Relaxed crystal structures

Cr2O3 (Pbcn), relaxed in r2SCAN+U:
{"group": "Pbcn", "cell": {"a": 7.188, "b": 5.031, "c": 5.207}, "sites": [["Cr", "8d", 0.1047, 0.7497, 0.0355], ["O", "8d", 0.848, 0.6082, 0.1048], ["O", "4c", 0, 0.0524, 0.25]]}

Cr2O3 (P6322), relaxed in r2SCAN+U:
{"group": "P6_322", "cell": {"a": 4.839, "c": 4.755}, "sites": [["Cr", "2b", 0, 0, 0.25], ["Cr", "2c", "1/3", "2/3", 0.25], ["O", "6g", 0.3244, 0, 0]]}

Cr2O3 (R32), relaxed in r2SCAN+U:
{"group": "R32", "cell": {"a": 4.91, "c": 27.843}, "sites": [["Cr", "6c", 0, 0, 0.0426], ["Cr", "6c", 0, 0, 0.133], ["Cr", "6c", 0, 0, 0.2918], ["Cr", "6c", 0, 0, 0.4515], ["O", "9d", 0.3256, 0, 0], ["O", "9e", 0.3057, 0, 0.5], ["O", "18f", 0.6906, 0.0121, 0.0845]]}

TlCrO3 (P6322), relaxed in r2SCAN+U:
{"group": "P6_322", "cell": {"a": 5.396, "c": 4.96}, "sites": [["Cr", "2b", 0, 0, 0.25], ["Tl", "2c", "1/3", "2/3", 0.25], ["O", "6g", 0.2864, 0, 0]]}

CrO (P42/mmc), relaxed in r2SCAN+U:
{"group": "P4_2/mmc", "cell": {"a": 2.963, "c": 5.355}, "sites": [["Cr", "2c", 0, 0.5, 0], ["O", "2e", 0, 0, 0.25]]}

CrO (P42/m), relaxed in r2SCAN+U:
{"group": "P4_2/m", "cell": {"a": 5.577, "c": 5.653}, "sites": [["Cr", "2e", 0, 0, 0.25], ["Cr", "2c", 0, 0.5, 0], ["Cr", "4j", 0.4604, 0.2578, 0], ["O", "8k", 0.192, 0.3055, 0.2378]]}

Cr8O11 (P2), relaxed in r2SCAN+U:
{"group": "P2", "cell": {"a": 7.324, "b": 4.956, "c": 5.345, "beta": 96.18}, "sites": [["Cr", "2e", 0.0975, 0.0007, 0.8061], ["Cr", "2e", 0.4023, 0, 0.1948], ["Cr", "2e", 0.5979, 0.4999, 0.3054], ["Cr", "2e", 0.9035, 0.4954, 0.6992], ["O", "2e", 0.1523, 0.8484, 0.1527], ["O", "2e", 0.3464, 0.1538, 0.8472], ["O", "2e", 0.6529, 0.3473, 0.6545], ["O", "2e", 0.8482, 0.6477, 0.3437], ["O", "1c", 0.5, 0.6944, 0], ["O", "1d", 0.5, 0.8059, 0.5], ["O", "1b", 0, 0.1937, 0.5]]}

Cr7O12 (P312), relaxed in r2SCAN+U:
{"group": "P312", "cell": {"a": 4.871, "c": 8.824}, "sites": [["Cr", "1a", 0, 0, 0], ["Cr", "2g", 0, 0, 0.2841], ["Cr", "1c", "1/3", "2/3", 0], ["Cr", "1d", "1/3", "2/3", 0.5], ["Cr", "2i", "2/3", "1/3", 0.2567], ["O", "6l", 0.3194, 0.0009, 0.1325], ["O", "6l", 0.6679, 0.0069, 0.379]]}
